Relaxed surfaces of Zr4C3 (C2/m)

Miller indices refer to the conventional cell with roughly a = 12.3 Å, b = 3.4 Å, c = 5.7 Å, beta = 117.4°. A slab's termination, or an adsorbate's site, needn't be the most stable one. Unless it was free, the lattice is the bulk crystal's, which may come from another functional.

A (100) slab (9 C and 12 Zr atoms), relaxed in r2SCAN:
21
Lattice="3.3448 0 0 0 5.7126 0 0 0 31.1602" pbc="T T F"
Zr 1.672 1.032 8.918
Zr 0 3.862 8.918
C 0 0.075 9.949
C 1.672 2.928 10.007
Zr 0 1.971 11.526
Zr 1.672 4.833 11.5
C 0 0.056 12.797
C 1.672 2.943 12.917
Zr 0 3.918 14.113
Zr 1.672 0.975 14.187
C 0 0.077 15.58
Zr 0 1.95 17.047
Zr 1.672 4.892 16.973
C 1.672 2.924 18.243
C 0 0.099 18.363
Zr 0 3.896 19.634
Zr 1.672 1.034 19.661
C 0 0.08 21.211
C 1.672 2.939 21.153
Zr 0 2.005 22.242
Zr 1.672 4.836 22.242
